Relaxed point defects in BeZnSi2As4 (I-4)

Each is one defect in a periodic cell, named by the atoms that it adds and removes. Nearby atoms may have rearranged, and its site needn't be the most stable one. Unless it was free, the lattice is the bulk crystal's, which may come from another functional.

N in place of one As atom (As23Be6NSi12Zn6, charge +2), loosely relaxed in r2SCAN:
48
Lattice="2.7319 -8.1958 -5.4053 2.7319 8.1958 -5.4053 8.1958 -2.7319 5.4053" pbc="T T T"
Zn 5.572 -2.683 -8.088
Zn 5.442 2.721 -8.135
As 6.918 1.402 -6.75
As 4.069 -1.413 -6.684
As 9.471 -1.327 -6.714
As 4.044 4.133 -6.75
As 6.952 -4.132 -6.628
Si 5.361 -5.472 -5.419
Si 5.533 -0.005 -5.438
Si 10.865 0.014 -5.356
Be 8.246 -2.7 -5.341
As 6.822 -6.826 -4.174
As 9.566 -4.176 -4.169
As 4.061 1.377 -4.167
As 6.809 4.077 -4.235
As 4.041 -4.004 -4.126
As 12.284 -1.442 -4.143
As 4.09 6.929 -4.148
As 6.883 -1.364 -4.009
As 9.422 1.402 -4.008
Si 5.224 2.952 -2.976
Si 5.477 -8.163 -2.765
Si 10.985 -2.841 -2.791
Zn 8.142 -5.429 -2.688
Si 5.442 -2.713 -2.73
Zn 2.671 0.012 -2.735
Si 10.864 2.73 -2.727
Zn 7.926 5.184 -2.442
Zn 8.007 0.108 -2.318
As 9.736 -1.402 -1.388
As 4.208 -1.249 -1.365
As 9.567 -6.777 -1.265
As 6.726 -4.068 -1.287
As 1.216 1.277 -1.306
As 9.481 3.864 -1.217
N 7.121 0.793 -0.468
Be 5.496 0.324 -0.246
Si 8.252 -2.688 -0.116
Si 2.72 -2.608 -0.106
Be 10.953 0.018 -0.057
Be 5.471 -5.482 -0.012
Be 10.89 -5.433 0.009
Be 10.806 5.394 -0.005
Si 8.061 2.246 0.083
As 7.054 -0.84 0.911
As 9.496 -4.128 1.292
As 9.722 1.273 1.398
Si 8.236 0.079 2.772

N in place of one As atom (As23Be6NSi12Zn6, charge -2), loosely relaxed in r2SCAN:
48
Lattice="2.7319 -8.1958 -5.4053 2.7319 8.1958 -5.4053 8.1958 -2.7319 5.4053" pbc="T T T"
Zn 5.377 -2.76 -8.185
Zn 5.448 2.733 -8.092
As 6.83 -4.037 -6.664
As 4.05 -1.362 -6.699
As 9.489 -1.382 -6.701
As 6.899 1.394 -6.667
As 4.039 4.1 -6.667
Si 5.397 -5.421 -5.37
Be 2.735 -2.691 -5.4
Be 8.182 -2.693 -5.27
Si 5.465 0.026 -5.328
Be 2.78 2.73 -5.279
Be 8.198 2.741 -5.346
Si 5.496 5.434 -5.33
As 9.633 -4.076 -4.235
As 9.644 1.435 -4.172
As 6.803 -6.815 -4.083
As 4.067 -3.968 -4.06
As 12.286 -1.449 -4.097
As 4.086 6.889 -4.106
As 6.893 -1.302 -3.961
As 4.141 1.449 -3.952
As 6.811 3.934 -3.963
Si 5.464 -8.177 -2.689
Zn 8.24 -5.334 -2.742
Si 10.859 -2.802 -2.748
Si 5.472 -2.668 -2.644
Zn 2.708 -0.01 -2.638
Zn 8.427 0.136 -2.545
Si 5.497 2.609 -2.334
As 9.657 -6.789 -1.328
As 6.753 -4.084 -1.257
As 1.228 1.345 -1.262
As 9.471 3.95 -1.305
As 9.745 -1.398 -1.235
As 4.2 -1.307 -1.214
N 6.3 1.716 -1.072
Si 8.081 1.847 -0.88
Be 5.582 0.455 -0.19
Si 8.244 -8.195 -0.053
Si 8.188 -2.671 0.009
Be 10.823 5.384 0.001
As 6.772 -1.17 1.207
As 9.44 1.295 1.159
As 9.568 -4.124 1.298
Si 8.208 -5.429 2.702
Zn 5.495 -2.704 2.655
Si 8.21 0.016 2.669

N in place of one As atom (As23Be6NSi12Zn6, charge -1, atomic moments summing to 0.4 μB), loosely relaxed in r2SCAN:
48
Lattice="2.7319 -8.1958 -5.4053 2.7319 8.1958 -5.4053 8.1958 -2.7319 5.4053" pbc="T T T"
Zn 5.453 -2.783 -8.141
Zn 5.455 2.721 -8.102
As 6.94 -4.141 -6.703
As 4.023 -1.394 -6.714
As 9.501 -1.393 -6.712
As 6.92 1.367 -6.712
As 4.051 4.096 -6.679
Si 5.45 -5.459 -5.404
Be 8.199 -2.734 -5.371
Si 5.472 -0.015 -5.396
Si 10.895 -0.004 -5.381
Be 2.753 2.722 -5.36
Be 8.2 2.716 -5.362
Si 5.517 5.433 -5.334
As 6.873 -6.892 -4.176
As 9.556 -4.143 -4.215
As 4.087 -4.023 -4.1
As 12.29 -1.452 -4.117
As 4.095 6.878 -4.108
As 6.871 -1.382 -4.036
As 4.169 1.419 -4.039
As 9.514 1.41 -4.039
As 6.852 3.922 -3.989
Si 10.892 -2.784 -2.758
Si 5.502 -8.199 -2.732
Zn 8.188 -5.469 -2.707
Si 5.466 -2.721 -2.682
Zn 2.747 -0.031 -2.69
Si 10.918 2.742 -2.681
Zn 7.992 0.215 -2.454
Si 5.617 2.504 -2.425
As 9.62 -6.828 -1.277
As 6.756 -4.122 -1.284
As 4.239 -1.32 -1.255
As 9.602 -1.33 -1.319
As 1.284 1.328 -1.292
N 6.663 1.532 -1.263
As 9.559 4.067 -1.304
Be 5.723 0.335 -0.286
Si 7.978 2.472 -0.295
Be 10.916 -5.461 0.013
Si 8.192 -2.712 -0.01
Be 10.897 5.422 -0.001
As 6.812 -1.188 1.191
As 9.491 1.294 1.235
As 9.555 -4.16 1.298
Zn 5.503 -2.685 2.628
Si 8.207 -0.004 2.708

N in place of one As atom (As23Be6NSi12Zn6, charge +1, atomic moments summing to 0.5 μB), loosely relaxed in r2SCAN:
48
Lattice="2.7319 -8.1958 -5.4053 2.7319 8.1958 -5.4053 8.1958 -2.7319 5.4053" pbc="T T T"
Zn 5.555 -2.693 -8.082
Zn 5.446 2.723 -8.131
As 4.043 4.137 -6.75
As 6.943 -4.123 -6.684
As 4.049 -1.402 -6.7
As 9.463 -1.338 -6.713
As 6.913 1.393 -6.742
Be 2.766 2.74 -5.456
Si 5.39 -5.439 -5.433
Be 8.206 -2.729 -5.356
Si 5.492 0.003 -5.429
Si 10.858 0.014 -5.361
As 6.808 -6.83 -4.174
As 9.553 -4.166 -4.176
As 4.096 1.433 -4.164
As 6.817 4.069 -4.228
As 4.041 -4 -4.128
As 12.278 -1.438 -4.144
As 4.078 6.924 -4.148
As 6.867 -1.356 -4.022
As 9.425 1.411 -4.019
Si 5.465 -8.169 -2.763
Si 10.959 -2.82 -2.787
Zn 2.707 0.034 -2.765
Si 5.486 2.738 -2.789
Zn 8.145 -5.439 -2.699
Si 5.44 -2.708 -2.73
Si 10.867 2.733 -2.728
Zn 7.957 5.222 -2.498
Zn 7.941 0.152 -2.331
As 9.699 -1.36 -1.398
As 4.197 -1.26 -1.358
As 9.57 -6.784 -1.267
As 6.739 -4.067 -1.304
As 1.238 1.284 -1.302
As 9.476 3.877 -1.231
N 7.092 0.784 -0.454
Be 5.477 0.314 -0.238
Si 8.251 -2.681 -0.119
Si 2.727 -2.635 -0.075
Be 5.47 -5.459 -0.016
Be 10.885 -5.426 0.005
Be 10.813 5.399 -0.01
Si 8.031 2.247 0.069
As 7.037 -0.869 0.95
As 9.497 -4.119 1.288
As 9.707 1.28 1.38
Si 8.25 0.073 2.774

N in place of one As atom (As47Be12NSi24Zn12), relaxed in r2SCAN:
96
Lattice="-8.1958 -8.1958 -5.4053 8.1958 -8.1958 -5.4053 5.4639 -5.4639 10.8106" pbc="T T T"
Zn 0.018 -13.668 -8.105
As 1.443 -15.037 -6.694
As -1.42 -12.317 -6.686
As 4.037 -12.304 -6.7
Be 2.747 -19.084 -5.373
Be 2.743 -13.665 -5.391
Si -5.433 -10.914 -5.402
Si 5.488 -10.923 -5.424
Be -2.66 -13.661 -5.334
Si 0.015 -10.985 -5.35
As 4.045 -14.961 -4.056
As 6.843 -12.358 -4.105
As -6.826 -9.487 -4.11
As -1.348 -9.489 -4.1
As 4.106 -9.481 -4.126
As -4.07 -6.895 -4.116
As 1.4 -6.883 -4.1
As 6.842 -6.892 -4.112
As 1.399 -17.771 -4.038
As -1.247 -14.964 -3.989
As 1.418 -12.434 -4.018
Si 5.455 -13.658 -2.706
Zn -2.659 -10.957 -2.694
Zn 2.763 -10.914 -2.71
Zn 8.208 -10.923 -2.698
Si -5.44 -8.202 -2.703
Si 0.01 -8.177 -2.688
Si 5.475 -8.191 -2.699
Zn -2.712 -5.456 -2.706
Zn 2.774 -5.405 -2.738
Zn 2.55 -16.204 -2.506
Si 0.237 -13.844 -2.444
As 4.115 -17.697 -1.294
As 6.766 -15.034 -1.3
N 1.286 -14.806 -1.257
As -1.21 -12.353 -1.287
As 4.069 -12.382 -1.296
As -4.134 -9.593 -1.301
As 1.32 -9.555 -1.295
As 6.745 -9.595 -1.285
As -1.308 -6.812 -1.271
As 4.212 -6.78 -1.287
As 1.331 -4.097 -1.297
Be 0.32 -16.029 -0.274
Si 2.485 -13.849 -0.21
Si 2.723 -19.111 0.001
Be 5.457 -16.385 -0.001
Si 8.206 -13.665 -0.004
Si -2.713 -13.647 0.01
Be 5.41 -10.978 -0.002
Be 0.006 -10.92 0.002
Si -2.756 -8.2 0.028
Si 2.75 -8.166 -0.009
Si 8.198 -8.217 0.02
Be 0.013 -5.451 0.001
As 1.346 -17.583 1.206
As -1.283 -15.072 1.228
As 4.01 -15.091 1.202
As 1.337 -12.278 1.232
As 6.822 -17.686 1.293
As 9.583 -15.106 1.289
As -4.105 -12.214 1.295
As 6.823 -12.238 1.29
As -1.351 -9.62 1.297
As 4.115 -9.626 1.284
As 1.371 -6.742 1.304
As 4.136 -4.161 1.313
Zn 5.419 -13.688 2.649
Si 2.743 -16.4 2.696
Si 8.198 -16.394 2.703
Zn 10.936 -13.662 2.699
Zn -0.02 -13.631 2.714
Si 2.746 -10.973 2.653
Si -2.76 -10.886 2.696
Si 8.193 -10.923 2.699
Zn 0.018 -8.19 2.703
Zn 5.481 -8.207 2.703
Si 2.748 -5.446 2.718
As 1.454 -14.997 4.1
As 6.865 -15.046 4.109
As -1.463 -12.271 4.112
As 4.084 -12.276 4.1
As 9.493 -12.306 4.104
As 1.449 -9.583 4.076
As 7 -9.471 4.106
As 4.049 -6.832 4.111
As 1.446 -4.068 4.131
Be -2.729 -13.655 5.399
Be 8.183 -13.663 5.389
Be 2.77 -13.646 5.396
Si 0.005 -10.926 5.399
Si 5.537 -10.874 5.394
Be 2.748 -8.207 5.385
As 4.119 -9.487 6.692
Si 5.534 -8.192 8.061
As 4.205 -6.823 9.479
